Relaxed point defects in GaV3O9 (C2/c)

Each is one defect in a periodic cell, named by the atoms that it adds and removes. Nearby atoms may have rearranged, and its site needn't be the most stable one. Unless it was free, the lattice is the bulk crystal's, which may come from another functional.

O in place of one V atom (Ga6O55V17, charge -1), loosely relaxed in r2SCAN:
78
Lattice="-5.8318 0 8.059 -8.1051 0 -8.0666 -6.9685 -10.4074 -0.0038" pbc="T T T"
O -10.219 -3.117 -7.495
V -14.454 -9.495 -6.517
V -9.562 -3.645 -6.059
V -11.579 -6.272 -5.281
O -10.746 -4.72 -5.306
O -13.231 -6 -5.247
O -14.848 -10.366 -5.111
O -9.169 -2.404 -5.02
Ga -7.614 -1.567 -4.124
O -17.78 -10.226 -4.033
O -11.099 -6.972 -3.737
O -13.106 -3.884 -3.416
O -5.956 -0.853 -3.293
O -7.421 -3.278 -3.047
O -14.328 -6.513 -2.796
O -8.642 -7.858 -2.668
O -8.681 -0.92 -2.635
V -10.329 -0.58 -2.58
O -11.005 -9.374 -2.353
V -10.28 -7.76 -2.386
O -11.167 -2.171 -2.402
V -12.471 -10.307 -2.006
V -12.488 -3.219 -1.997
O -13.749 -9.11 -1.695
O -6.695 -5.603 -1.612
V -7.682 -4.139 -1.645
V -14.522 -7.536 -1.462
O -3.97 -3.294 -1.501
O -9.295 -4.553 -1.443
O -17.667 -10.01 -1.279
O -2.346 -1.085 -1.282
O -13.718 -2.25 -1.227
O -16.132 -7.747 -1.136
O -10.583 -6.884 -0.991
O -12.022 -4.449 -0.954
O -5.144 -0.883 -0.703
O -7.249 -3.197 -0.231
Ga -3.577 -1.948 -0.06
O -13.764 -6.89 -0.004
Ga -10.489 -5.17 -0.038
O -7.231 -10.216 0.104
Ga -17.381 -8.684 0.132
O -15.809 -9.706 0.748
O -8.753 -5.673 1.034
O -10.305 -3.461 0.983
O -4.828 -3.016 1.092
O -18.59 -9.579 1.276
V -6.46 -2.882 1.32
O -11.528 -5.917 1.414
O -3.358 -0.812 1.387
O -16.985 -7.243 1.491
V -13.179 -6.204 1.523
O -9.829 -8.604 1.712
O -6.81 -7.925 1.678
O -13.968 -4.635 1.689
O -6.967 -1.237 1.736
V -8.338 -0.171 2.083
O -8.998 -6.31 2.191
V -10.512 -9.879 2.422
V -10.654 -2.665 2.415
O -6.93 -3.962 2.522
O -12.282 -2.325 2.519
O -9.674 -1.209 2.591
O -12.165 -9.554 2.797
O -13.529 -7.15 2.841
O -7.966 -6.549 2.879
O -14.907 -9.541 3.318
O -10.193 -3.696 3.772
Ga -6.305 -5.064 3.984
Ga -13.269 -8.777 4.079
O -11.781 -7.889 4.98
O -7.722 -4.274 5.023
V -9.381 -4.23 5.247
O -13.132 -10.287 5.361
O -9.893 -5.898 5.422
V -11.263 -6.792 6.108
V -6.54 -0.709 6.768
O -10.708 -7.54 7.484

O in place of one V atom (Ga6O55V17, charge -3), loosely relaxed in r2SCAN:
78
Lattice="-5.8318 0 8.059 -8.1051 0 -8.0666 -6.9685 -10.4074 -0.0038" pbc="T T T"
O -10.337 -2.991 -7.36
V -9.563 -3.639 -6.044
V -11.753 -6.156 -5.451
O -13.341 -5.678 -5.337
O -7.048 -0.081 -5.346
O -10.721 -4.714 -5.25
O -9 -2.437 -5.033
Ga -7.355 -1.686 -4.208
O -11.321 -7.145 -4.064
O -13.225 -3.957 -3.233
O -5.801 -1.064 -3.153
O -8.607 -0.836 -2.951
O -8.796 -7.663 -2.854
O -7.331 -3.291 -2.877
O -14.265 -6.562 -2.82
V -10.446 -7.713 -2.628
V -10.254 -0.733 -2.595
O -11.02 -2.318 -2.452
O -10.999 -9.373 -2.425
V -12.445 -10.31 -2.013
O -13.793 -9.176 -1.862
V -12.49 -3.198 -1.922
V -14.594 -7.613 -1.574
O -9.318 -4.5 -1.517
V -7.674 -4.196 -1.518
O -16.245 -7.792 -1.385
O -6.749 -5.722 -1.447
O -2.439 -1.214 -1.357
O -10.889 -6.791 -1.312
O -4.13 -3.309 -1.26
O -17.464 -10.258 -1.198
O -13.561 -2.056 -1.214
O -11.996 -4.338 -0.787
O -5.132 -0.665 -0.568
O -7.591 -10.076 -0.105
O -13.882 -6.964 -0.098
Ga -10.432 -5.287 -0.073
O -7.244 -3.321 -0.054
Ga -17.375 -8.671 0.028
Ga -3.624 -1.805 -0.004
O -8.918 -6.193 0.562
O -15.652 -9.253 0.714
O -10.099 -3.755 1.125
O -17.286 -6.991 1.185
O -11.629 -6.089 1.315
O -4.915 -2.553 1.299
O -3.216 -0.419 1.348
V -13.285 -6.26 1.4
V -6.588 -2.591 1.433
O -14.062 -4.67 1.506
O -7.335 -1.007 1.498
O -17.782 -9.76 1.648
O -6.925 -7.709 1.582
O -12.028 -0.25 1.604
V -15.704 -10.365 1.999
V -8.321 -7.018 1.956
O -9.619 -8.272 2.382
V -10.493 -2.93 2.528
V -10.503 -9.735 2.571
O -9.694 -1.41 2.599
O -12.17 -9.475 2.702
O -13.704 -7.209 2.703
O -12.159 -2.816 2.68
O -6.991 -3.48 2.79
O -15.08 -9.55 3.31
O -8.041 -5.931 3.281
Ga -13.407 -8.72 4.009
Ga -6.573 -5.004 4.027
O -9.989 -3.772 4.01
O -9.954 -10.378 4.141
O -11.909 -7.693 4.778
O -13.267 -10.159 5.222
O -7.702 -4.269 5.501
V -9.373 -4.267 5.556
O -9.96 -5.938 5.752
V -11.364 -6.906 6.144
V -6.649 -0.617 6.678
O -10.889 -7.998 7.335

O in place of one V atom (Ga6O55V17, charge +2, atomic moments summing to 0.8 μB), loosely relaxed in r2SCAN:
78
Lattice="-5.8318 0 8.059 -8.1051 0 -8.0666 -6.9685 -10.4074 -0.0038" pbc="T T T"
O -9.93 -2.625 -7.322
V -14.62 -9.773 -6.451
O -13.023 -9.335 -6.548
V -9.552 -3.627 -6.032
O -10.993 -4.598 -5.701
V -11.777 -6.168 -5.554
O -13.454 -5.984 -5.414
O -7.907 -0.395 -5.192
O -9.088 -2.762 -4.674
O -11.095 -6.855 -4.081
O -17.859 -10.297 -3.929
Ga -7.527 -1.865 -3.904
O -12.911 -4.392 -3.206
O -5.979 -0.89 -3.226
O -14.598 -6.776 -3.054
O -8.733 -7.798 -2.891
O -7.213 -3.332 -2.67
O -11.137 -9.184 -2.584
V -10.37 -7.594 -2.648
O -8.686 -0.975 -2.552
O -11.124 -2.341 -2.543
V -10.335 -0.771 -2.45
V -12.446 -10.238 -2.032
V -12.49 -3.313 -2.009
O -13.803 -9.171 -1.653
V -14.729 -7.662 -1.621
O -6.9 -5.9 -1.574
O -13.821 -2.232 -1.638
V -7.573 -4.29 -1.36
O -2.27 -0.82 -1.393
O -16.331 -8.022 -1.331
O -10.649 -6.668 -1.268
O -3.727 -3.227 -1.189
O -17.759 -10.369 -1.069
O -9.236 -4.371 -1.111
O -4.902 -0.67 -0.7
O -12.056 -4.149 -0.634
O -14.054 -6.776 -0.256
Ga -10.612 -5.183 0.007
Ga -3.391 -1.714 -0.02
O -7.067 -10.345 0.089
Ga -17.542 -8.716 0.06
O -6.772 -3.716 0.104
O -8.71 -6.176 0.655
O -16.048 -9.554 0.927
O -17.271 -7.115 1.177
O -11.675 -6.219 1.214
V -13.357 -6.309 1.311
O -4.597 -2.423 1.349
O -7.159 -1.202 1.279
O -2.944 -0.269 1.322
O -10.172 -3.877 1.373
V -6.24 -2.698 1.449
O -7.805 -5.938 1.539
O -14.057 -4.723 1.627
V -8.437 -0.227 2.021
O -7.741 -8.288 2.124
O -9.016 -8.195 2.359
O -13.762 -7.368 2.528
O -9.715 -1.324 2.54
V -10.305 -9.725 2.603
O -11.931 -9.42 2.613
V -10.581 -2.86 2.644
O -8.21 -5.552 2.704
O -12.227 -2.614 2.722
O -6.599 -3.496 2.878
O -14.705 -9.841 3.3
Ga -13.313 -8.671 3.932
Ga -6.356 -5.098 4.021
O -10.105 -3.598 4.166
O -11.784 -7.658 4.593
O -7.64 -4.354 5.228
O -12.949 -10.071 5.308
V -9.274 -4.225 5.567
O -9.949 -5.845 5.807
V -11.349 -6.887 6.019
V -6.452 -0.639 6.574
O -10.999 -7.977 7.242

O in place of one V atom (Ga6O55V17, charge -2, atomic moments summing to 0.9 μB), loosely relaxed in r2SCAN:
78
Lattice="-5.8318 0 8.059 -8.1051 0 -8.0666 -6.9685 -10.4074 -0.0038" pbc="T T T"
O -10.185 -2.973 -7.447
O -13.555 -10.37 -6.317
O -12.7 -9.298 -6.337
V -9.54 -3.616 -6.061
V -11.663 -6.225 -5.432
O -10.752 -4.696 -5.375
O -13.279 -5.884 -5.275
O -14.326 -10.328 -5.194
O -9.09 -2.396 -5
Ga -7.518 -1.683 -4.106
O -11.105 -7.08 -4.006
O -13.166 -4.057 -3.263
O -5.923 -0.989 -3.214
O -7.388 -3.271 -2.908
O -8.718 -0.795 -2.84
O -8.701 -7.822 -2.712
O -14.259 -6.589 -2.694
V -10.359 -7.762 -2.555
V -10.384 -0.704 -2.568
O -11.035 -9.396 -2.455
O -11.057 -2.326 -2.448
V -12.462 -10.328 -2.006
V -12.488 -3.276 -1.938
O -13.775 -9.197 -1.695
O -6.806 -5.715 -1.61
O -9.351 -4.457 -1.49
V -7.707 -4.19 -1.547
V -14.598 -7.639 -1.45
O -2.403 -1.185 -1.431
O -16.246 -7.866 -1.301
O -4.059 -3.325 -1.316
O -13.587 -2.156 -1.253
O -17.728 -10.23 -1.188
O -10.803 -6.85 -1.234
O -12.016 -4.407 -0.782
O -5.105 -0.784 -0.631
O -7.464 -10.078 -0.249
O -7.168 -3.347 -0.092
Ga -3.52 -1.823 -0.064
Ga -17.483 -8.694 0.04
Ga -10.448 -5.277 -0.038
O -13.956 -6.995 0.062
O -8.887 -6.04 0.618
O -15.921 -9.618 0.709
O -10.211 -3.648 1.142
O -17.167 -7.127 1.248
O -4.741 -2.723 1.241
O -3.2 -0.449 1.3
O -11.606 -6.093 1.362
V -6.402 -2.731 1.386
O -6.953 -7.68 1.488
V -13.261 -6.24 1.501
O -13.981 -4.623 1.619
O -7.036 -1.081 1.572
V -8.323 -6.998 1.942
V -8.431 -0.114 2.019
O -9.6 -8.29 2.294
V -10.492 -9.742 2.508
V -10.562 -2.775 2.511
O -9.728 -1.208 2.501
O -12.146 -9.424 2.603
O -12.216 -2.547 2.625
O -6.833 -3.633 2.711
O -13.651 -7.137 2.845
O -14.971 -9.489 3.242
O -7.999 -6.01 3.338
O -10.022 -3.618 3.947
Ga -13.319 -8.743 4.03
Ga -6.51 -5.121 4.046
O -10 -10.388 4.103
O -11.796 -7.791 4.777
O -13.164 -10.288 5.089
O -7.676 -4.227 5.41
V -9.341 -4.234 5.461
O -9.948 -5.89 5.631
V -11.345 -6.853 6.076
V -6.585 -0.662 6.581
O -10.889 -7.809 7.366

Ga in place of one O atom (Ga7O53V18, charge +1, atomic moments summing to 1.8 μB), loosely relaxed in r2SCAN:
78
Lattice="-5.8318 0 8.059 -8.1051 0 -8.0666 -6.9685 -10.4074 -0.0038" pbc="T T T"
O -10.088 -2.868 -7.448
V -14.395 -9.77 -6.646
V -9.527 -3.546 -6.031
O -13.24 -6.241 -5.713
V -11.492 -6.205 -5.435
O -10.82 -4.582 -5.378
O -14.627 -10.32 -5.095
O -9.126 -2.343 -4.944
Ga -7.532 -1.607 -4.055
O -17.854 -10.21 -3.953
O -11.053 -7.005 -3.95
O -12.982 -4.418 -3.537
O -5.946 -0.826 -3.202
O -7.338 -3.191 -2.987
O -14.243 -6.7 -2.773
O -8.679 -7.783 -2.582
O -11.288 -2.266 -2.618
O -8.743 -0.937 -2.639
V -10.342 -7.681 -2.468
V -10.392 -0.736 -2.545
O -11.068 -9.284 -2.317
V -12.57 -3.424 -2.226
V -12.464 -10.277 -1.915
O -13.985 -2.49 -1.779
O -6.936 -5.512 -1.573
V -7.775 -3.983 -1.576
O -13.801 -9.179 -1.537
O -9.428 -4.275 -1.474
V -14.57 -7.609 -1.414
O -3.825 -3.14 -1.446
O -16.249 -7.863 -1.253
O -10.76 -6.717 -1.179
O -2.333 -0.867 -1.199
O -17.706 -10.294 -1.133
O -12.11 -4.33 -0.905
O -5.086 -0.806 -0.588
Ga -10.507 -5.088 -0.077
O -7.188 -3.119 -0.13
Ga -3.536 -1.848 -0.006
Ga -17.038 -8.942 0.058
O -13.928 -6.902 0.069
O -13.826 -0.33 0.067
Ga -5.497 -7.098 0.621
O -8.908 -5.916 0.746
O -15.583 -9.782 0.798
O -18.629 -8.838 1.007
O -10.28 -3.5 1.063
O -7.127 -8.054 1.184
O -4.707 -2.867 1.186
O -11.598 -5.935 1.326
O -16.7 -7.057 1.359
V -6.364 -2.855 1.392
O -3.264 -0.493 1.421
V -13.228 -6.207 1.554
O -13.994 -4.622 1.749
V -8.507 -7.096 1.849
O -6.896 -1.27 2.025
O -9.826 -8.204 2.123
V -8.261 -0.208 2.239
O -6.797 -4.028 2.498
V -10.608 -2.682 2.482
O -12.24 -2.293 2.548
V -10.53 -9.767 2.6
O -9.686 -1.15 2.616
O -12.159 -9.536 2.869
O -13.454 -7.155 2.918
O -7.907 -6.416 3.257
O -14.896 -9.515 3.44
Ga -6.463 -5.314 3.91
O -10.114 -3.646 3.851
Ga -13.299 -8.675 4.217
O -7.65 -4.338 5.102
O -11.794 -7.974 5.253
O -13.098 -10.265 5.368
V -9.296 -4.171 5.352
O -9.952 -5.766 5.703
V -11.432 -6.604 6.14
V -6.514 -0.868 6.632

Ga in place of one O atom (Ga7O53V18, charge +3), loosely relaxed in r2SCAN:
78
Lattice="-5.8318 0 8.059 -8.1051 0 -8.0666 -6.9685 -10.4074 -0.0038" pbc="T T T"
O -8.17 -0.077 -8.04
O -10.063 -2.746 -7.425
V -14.457 -9.702 -6.605
V -9.66 -3.619 -6.088
O -11.026 -4.532 -5.614
V -11.645 -6.201 -5.288
O -13.299 -6.216 -5.189
O -7.842 -0.21 -5.225
O -9.327 -2.453 -4.75
Ga -7.259 -1.653 -4.072
Ga -14.543 -5.237 -3.998
O -11.029 -0.027 -4.045
O -10.871 -6.741 -3.818
V -10.078 -1.427 -3.516
O -12.957 -4.296 -3.339
O -5.827 -0.763 -3.292
O -7.31 -3.181 -2.917
O -8.739 -0.915 -2.724
O -8.578 -7.948 -2.615
O -14.225 -6.613 -2.598
O -11.124 -2.299 -2.459
O -11.083 -9.176 -2.397
V -10.222 -7.643 -2.437
V -12.442 -10.195 -1.975
V -12.481 -3.409 -2.017
O -6.907 -5.768 -1.788
O -13.838 -9.206 -1.587
V -7.628 -4.149 -1.576
O -13.832 -2.413 -1.493
O -9.271 -4.342 -1.385
O -2.328 -0.962 -1.381
V -14.601 -7.63 -1.346
O -3.87 -3.23 -1.312
O -16.277 -7.812 -1.24
O -10.535 -6.78 -1.056
O -11.978 -4.4 -0.792
O -5.057 -0.735 -0.667
O -6.908 -3.508 -0.123
Ga -10.377 -5.162 0.036
Ga -3.567 -1.775 -0.049
Ga -17.372 -8.463 0.198
O -13.922 -6.998 0.172
O -15.955 -9.663 0.662
O -8.802 -5.956 0.854
O -10.116 -3.555 1.124
O -18.645 -9.519 1.205
O -3.133 -0.3 1.214
O -4.683 -2.591 1.32
O -11.602 -5.906 1.39
V -6.338 -2.833 1.415
O -7.096 -8.125 1.5
O -16.973 -7.15 1.497
V -13.227 -6.21 1.574
O -7.166 -1.273 1.56
O -14.138 -4.641 1.71
V -8.42 -7.066 2.032
V -8.434 -0.14 1.988
O -9.813 -8.114 2.354
V -10.533 -9.709 2.469
V -10.535 -2.694 2.48
O -9.814 -1.09 2.517
O -12.22 -2.556 2.572
O -12.177 -9.58 2.684
O -6.69 -3.85 2.687
O -13.453 -7.129 2.946
O -14.872 -9.567 3.235
O -7.922 -6.285 3.415
O -9.92 -3.466 3.932
Ga -13.335 -8.736 4.047
O -11.607 -8.067 4.968
O -12.907 -10.304 5.299
O -7.606 -4.274 5.301
V -9.264 -4.136 5.415
O -10.004 -5.759 5.483
Ga -10.863 -9.7 5.996
V -11.313 -6.734 6.05
V -6.509 -0.836 6.624
O -10.789 -7.496 7.45

Ga in place of one O atom (Ga7O53V18, charge +2, atomic moments summing to 0.9 μB), loosely relaxed in r2SCAN:
78
Lattice="-5.8318 0 8.059 -8.1051 0 -8.0666 -6.9685 -10.4074 -0.0038" pbc="T T T"
O -10.118 -2.89 -7.475
V -14.399 -9.756 -6.643
V -9.521 -3.528 -6.051
O -13.232 -6.219 -5.695
V -11.476 -6.166 -5.408
O -10.805 -4.547 -5.353
O -14.595 -10.275 -5.072
O -9.113 -2.295 -4.997
Ga -7.543 -1.568 -4.081
O -17.846 -10.183 -3.944
O -11.033 -6.974 -3.929
O -13.012 -4.392 -3.556
O -5.95 -0.879 -3.179
O -7.426 -3.216 -3.015
O -14.281 -6.661 -2.746
O -8.674 -7.793 -2.58
O -11.27 -2.285 -2.649
O -8.74 -0.947 -2.648
V -10.39 -0.748 -2.561
V -10.34 -7.694 -2.463
O -11.074 -9.298 -2.356
V -12.569 -3.421 -2.24
V -12.468 -10.285 -1.925
O -13.963 -2.465 -1.782
O -6.94 -5.564 -1.673
O -13.796 -9.167 -1.577
V -7.804 -3.977 -1.594
O -9.436 -4.292 -1.483
O -3.839 -3.102 -1.498
V -14.576 -7.607 -1.404
O -16.252 -7.879 -1.217
O -10.75 -6.748 -1.156
O -2.32 -0.851 -1.206
O -17.711 -10.338 -1.133
O -12.106 -4.347 -0.932
O -5.085 -0.787 -0.58
O -7.21 -3.125 -0.181
Ga -10.536 -5.118 -0.069
Ga -17.033 -9.007 0.044
Ga -3.529 -1.817 -0.01
O -13.921 -6.92 0.079
O -13.843 -0.35 0.098
Ga -5.45 -7.089 0.688
O -8.894 -5.896 0.734
O -15.585 -9.809 0.827
O -18.617 -8.824 0.98
O -10.296 -3.508 1.058
O -4.718 -2.91 1.129
O -7.103 -8.023 1.182
O -11.608 -5.938 1.349
O -16.708 -7 1.379
V -6.364 -2.87 1.365
O -3.281 -0.51 1.447
V -13.241 -6.211 1.566
O -14 -4.62 1.742
V -8.501 -7.085 1.836
O -6.867 -1.296 2.01
O -9.812 -8.204 2.088
V -8.244 -0.243 2.254
O -6.804 -4.045 2.462
V -10.611 -2.709 2.485
V -10.522 -9.754 2.605
O -12.232 -2.31 2.558
O -9.659 -1.209 2.643
O -12.146 -9.508 2.895
O -13.477 -7.151 2.934
O -7.925 -6.407 3.258
O -14.875 -9.57 3.463
Ga -6.48 -5.311 3.911
O -10.144 -3.735 3.852
Ga -13.3 -8.666 4.22
O -7.677 -4.305 5.104
O -11.759 -7.889 5.261
V -9.316 -4.168 5.343
O -13.043 -10.203 5.415
O -9.949 -5.8 5.808
V -11.424 -6.576 6.207
V -6.497 -0.846 6.641

Ga in place of one O atom (Ga7O53V18, charge +4, atomic moments summing to 0.9 μB), loosely relaxed in r2SCAN:
78
Lattice="-5.8318 0 8.059 -8.1051 0 -8.0666 -6.9685 -10.4074 -0.0038" pbc="T T T"
O -8.025 -0.243 -7.808
O -10.11 -2.74 -7.454
V -14.369 -9.725 -6.42
V -9.677 -3.547 -6.09
O -10.98 -4.553 -5.638
V -11.691 -6.19 -5.378
O -13.341 -6.12 -5.265
O -7.774 -0.174 -5.003
O -9.483 -2.334 -4.757
Ga -7.171 -1.693 -3.98
O -10.947 -6.799 -3.924
O -18.071 -10.279 -3.771
O -13.007 -4.214 -3.38
V -10.086 -1.389 -3.416
O -5.736 -0.953 -3.085
O -7.361 -3.327 -3.02
O -8.592 -7.856 -2.685
O -14.28 -6.553 -2.701
O -8.726 -1.012 -2.607
O -11.019 -9.23 -2.52
V -10.256 -7.65 -2.519
O -11.13 -2.267 -2.386
V -12.502 -3.42 -2.015
V -12.374 -10.181 -1.939
O -13.754 -9.145 -1.685
O -6.823 -5.798 -1.56
V -7.655 -4.198 -1.6
O -9.299 -4.433 -1.455
V -14.548 -7.579 -1.425
O -3.889 -3.05 -1.438
O -13.862 -2.494 -1.383
O -16.18 -7.854 -1.201
O -2.243 -0.842 -1.201
O -10.611 -6.83 -1.119
O -18.766 -8.402 -1.046
O -12.002 -4.485 -0.856
O -4.954 -0.51 -0.506
O -7.058 -3.359 -0.2
O -13.857 -6.85 0.04
Ga -10.372 -5.218 -0.016
Ga -3.586 -1.737 -0.026
Ga -17.318 -8.564 0.209
O -15.996 -9.817 0.664
O -8.79 -6.031 0.773
O -10.154 -3.582 1.062
O -4.721 -2.693 1.216
O -17.11 -7.091 1.33
O -18.562 -9.508 1.439
V -13.235 -6.04 1.45
O -11.58 -5.883 1.385
V -6.381 -2.817 1.355
O -3.125 -0.415 1.462
O -7.052 -8.162 1.55
O -14.085 -4.446 1.639
O -7.054 -1.198 1.604
V -8.406 -7.09 1.998
V -8.405 -0.183 2.037
O -9.801 -8.149 2.322
V -10.519 -2.793 2.478
V -10.551 -9.697 2.577
O -6.782 -3.84 2.605
O -12.183 -2.485 2.567
O -9.657 -1.26 2.645
O -12.203 -9.549 2.741
O -13.642 -6.952 2.785
O -14.869 -9.513 3.221
O -7.987 -6.248 3.367
Ga -13.413 -8.46 3.876
O -10.058 -3.758 3.883
Ga -6.487 -5.181 4.006
O -11.734 -7.883 4.747
O -7.64 -4.174 5.23
V -9.29 -4.125 5.418
O -12.758 -10.331 5.532
Ga -11.126 -9.453 5.575
O -9.859 -5.796 5.84
V -11.25 -6.749 6.144
V -6.423 -0.879 6.845

Ga in place of one V atom (Ga7O54V17, charge -2), loosely relaxed in r2SCAN:
78
Lattice="-5.8318 0 8.059 -8.1051 0 -8.0666 -6.9685 -10.4074 -0.0038" pbc="T T T"
O -10.109 -2.765 -7.383
V -14.483 -9.621 -6.524
V -9.596 -3.624 -6.048
V -11.731 -6.221 -5.456
O -10.922 -4.644 -5.508
O -13.38 -6.022 -5.338
O -7.865 -0.188 -5.186
O -9.12 -2.616 -4.807
O -17.835 -10.322 -4.077
O -11.083 -7.002 -4.018
Ga -7.555 -1.728 -4.039
O -13.075 -4.241 -3.311
O -5.962 -0.861 -3.304
O -7.246 -3.272 -2.816
O -8.697 -7.825 -2.712
O -14.196 -6.676 -2.696
V -10.361 -7.701 -2.565
O -8.711 -0.968 -2.643
V -10.366 -0.687 -2.603
O -11.221 -2.249 -2.541
O -11.111 -9.305 -2.436
V -12.497 -10.301 -2.019
V -12.502 -3.338 -2.023
O -6.873 -5.766 -1.656
O -13.859 -9.262 -1.621
O -9.362 -4.317 -1.534
V -7.698 -4.204 -1.5
V -14.589 -7.656 -1.419
O -3.881 -3.223 -1.357
O -13.778 -2.279 -1.434
O -2.333 -0.959 -1.358
O -17.716 -10.145 -1.282
O -16.248 -7.784 -1.25
O -10.774 -6.77 -1.258
O -11.959 -4.335 -0.794
O -5.102 -0.835 -0.707
Ga -17.483 -8.674 0.028
Ga -10.358 -5.204 -0.021
O -7.09 -3.401 -0.043
Ga -3.523 -1.769 -0.028
O -7.132 -10.342 0.071
O -13.85 -7.01 0.052
O -8.762 -5.897 0.523
O -15.897 -9.56 0.747
O -10.197 -3.535 1.145
O -3.199 -0.3 1.209
O -18.633 -9.55 1.303
O -17.174 -7.135 1.263
O -4.703 -2.659 1.263
O -11.582 -5.954 1.368
V -6.371 -2.733 1.415
V -13.224 -6.212 1.489
O -14.078 -4.659 1.572
O -7.084 -1.109 1.563
O -7.043 -8.087 1.713
Ga -8.448 -6.835 2.013
V -8.428 -0.091 2.04
O -9.817 -8.138 2.242
V -10.488 -9.661 2.493
V -10.562 -2.705 2.534
O -9.763 -1.113 2.536
O -6.752 -3.645 2.745
O -12.228 -2.553 2.668
O -12.162 -9.561 2.752
O -13.58 -7.136 2.829
O -14.902 -9.535 3.31
O -8.124 -5.973 3.549
O -9.911 -3.528 3.939
Ga -13.299 -8.691 4.045
Ga -6.541 -5.206 4.039
O -11.75 -7.781 4.768
O -13.07 -10.187 5.327
V -9.229 -4.201 5.433
O -7.563 -4.215 5.461
O -9.971 -5.79 5.704
V -11.342 -6.808 6.066
V -6.506 -0.706 6.666
O -10.924 -7.745 7.386

Ga in place of one V atom (Ga7O54V17, charge -1, atomic moments summing to 0.8 μB), relaxed in r2SCAN:
78
Lattice="-5.8318 0 8.059 -8.1051 0 -8.0666 -6.9685 -10.4074 -0.0038" pbc="T T T"
O -10.099 -2.759 -7.386
V -14.463 -9.664 -6.541
V -9.588 -3.625 -6.055
O -10.922 -4.652 -5.541
V -11.735 -6.219 -5.429
O -13.39 -6.009 -5.341
O -7.871 -0.194 -5.193
O -9.117 -2.623 -4.805
O -17.856 -10.353 -4.047
Ga -7.554 -1.727 -4.037
O -11.1 -6.923 -3.937
O -13.047 -4.227 -3.332
O -5.96 -0.855 -3.294
O -14.319 -6.664 -2.788
O -7.241 -3.289 -2.842
O -8.69 -7.815 -2.731
O -8.694 -0.968 -2.636
V -10.35 -0.705 -2.574
V -10.343 -7.672 -2.531
O -11.187 -2.275 -2.492
O -11.111 -9.266 -2.436
V -12.494 -10.277 -2.023
V -12.502 -3.336 -2.024
O -13.855 -9.22 -1.654
O -6.865 -5.771 -1.591
V -14.616 -7.63 -1.461
O -9.334 -4.349 -1.478
V -7.669 -4.192 -1.505
O -13.8 -2.294 -1.471
O -2.344 -0.95 -1.357
O -17.7 -10.159 -1.261
O -3.893 -3.222 -1.328
O -16.262 -7.79 -1.24
O -10.664 -6.772 -1.163
O -11.999 -4.351 -0.79
O -5.089 -0.797 -0.701
O -7.074 -3.382 -0.055
Ga -17.472 -8.685 0.046
O -13.846 -6.952 -0.024
Ga -10.407 -5.155 -0.003
Ga -3.521 -1.764 -0.024
O -7.112 -10.376 0.064
O -15.877 -9.554 0.745
O -8.757 -5.828 0.66
O -10.19 -3.542 1.149
O -3.188 -0.324 1.239
O -18.619 -9.596 1.302
O -17.181 -7.18 1.324
O -4.704 -2.649 1.271
O -11.576 -5.966 1.365
V -6.367 -2.718 1.413
V -13.226 -6.217 1.458
O -14.064 -4.663 1.578
O -7.069 -1.098 1.559
O -7.007 -8.103 1.669
Ga -8.448 -7.012 2.001
V -8.424 -0.089 2.038
O -9.847 -8.167 2.278
V -10.505 -9.712 2.525
V -10.567 -2.694 2.532
O -9.765 -1.113 2.521
O -6.773 -3.633 2.741
O -12.228 -2.535 2.656
O -12.174 -9.607 2.764
O -13.586 -7.177 2.77
O -14.914 -9.54 3.316
O -8.143 -5.899 3.402
Ga -13.311 -8.699 4.033
Ga -6.506 -5.143 4.009
O -9.934 -3.508 3.953
O -11.775 -7.771 4.771
O -13.08 -10.184 5.327
V -9.261 -4.178 5.445
O -7.593 -4.234 5.409
O -9.973 -5.789 5.652
V -11.339 -6.81 6.066
V -6.515 -0.716 6.652
O -10.898 -7.749 7.374

V in place of one O atom (Ga6O53V19, charge +1, atomic moments summing to 1.8 μB), loosely relaxed in r2SCAN:
78
Lattice="-5.8318 0 8.059 -8.1051 0 -8.0666 -6.9685 -10.4074 -0.0038" pbc="T T T"
O -10.029 -2.688 -7.456
V -13.436 -7.329 -7.079
V -14.615 -9.839 -6.708
V -9.488 -3.523 -6.1
O -10.77 -4.598 -5.595
O -13.367 -6.234 -5.515
V -11.547 -6.172 -5.458
O -7.786 -0.035 -5.163
O -9.064 -2.478 -4.861
O -17.775 -10.202 -4.088
O -10.979 -6.994 -4.03
Ga -7.509 -1.659 -4.039
O -12.925 -4.423 -3.515
O -5.972 -0.75 -3.284
O -7.215 -3.209 -2.853
O -14.151 -6.72 -2.734
O -11.284 -2.205 -2.7
O -8.727 -0.953 -2.652
O -8.684 -7.717 -2.589
V -10.369 -0.688 -2.636
V -10.351 -7.617 -2.495
O -11.093 -9.226 -2.32
V -12.541 -3.37 -2.253
V -12.449 -10.277 -1.957
O -13.99 -2.468 -1.881
O -13.791 -9.226 -1.486
O -9.337 -4.254 -1.467
V -7.688 -3.987 -1.461
V -14.51 -7.636 -1.389
O -3.829 -3.265 -1.394
O -2.445 -0.943 -1.395
O -17.726 -10.178 -1.28
O -16.182 -7.877 -1.281
O -6.81 -5.54 -1.328
O -10.793 -6.627 -1.224
O -12.038 -4.192 -0.888
O -5.11 -0.9 -0.691
Ga -10.49 -5.041 -0.084
Ga -17.081 -8.914 0.001
O -7.241 -3.073 -0.022
Ga -3.544 -1.848 -0.038
O -14.025 -0.332 -0.047
O -13.898 -6.968 0.129
O -8.883 -5.851 0.728
O -15.732 -9.871 0.8
O -18.741 -9.123 0.965
O -17.266 -7.101 1.071
O -10.2 -3.479 1.114
O -7.186 -8.059 1.182
O -4.705 -2.835 1.212
O -11.562 -5.888 1.314
O -3.349 -0.395 1.309
V -13.189 -6.169 1.548
V -6.352 -2.787 1.476
O -13.965 -4.589 1.58
V -8.512 -7.035 1.842
O -6.853 -1.175 2.04
O -9.853 -8.131 2.077
V -8.284 -0.189 2.258
V -10.543 -9.698 2.532
O -6.774 -3.923 2.62
V -10.526 -2.75 2.575
O -12.162 -2.404 2.649
O -9.591 -1.24 2.783
O -12.152 -9.436 2.879
O -13.425 -7.038 2.966
O -7.927 -6.382 3.273
O -14.924 -9.411 3.37
O -10.056 -3.812 3.907
Ga -6.443 -5.333 3.96
Ga -13.323 -8.591 4.195
O -7.626 -4.44 5.222
O -13.187 -10.237 5.27
O -11.83 -7.941 5.305
V -9.28 -4.305 5.424
O -9.912 -5.914 5.85
V -11.407 -6.684 6.308
V -6.618 -0.88 6.497
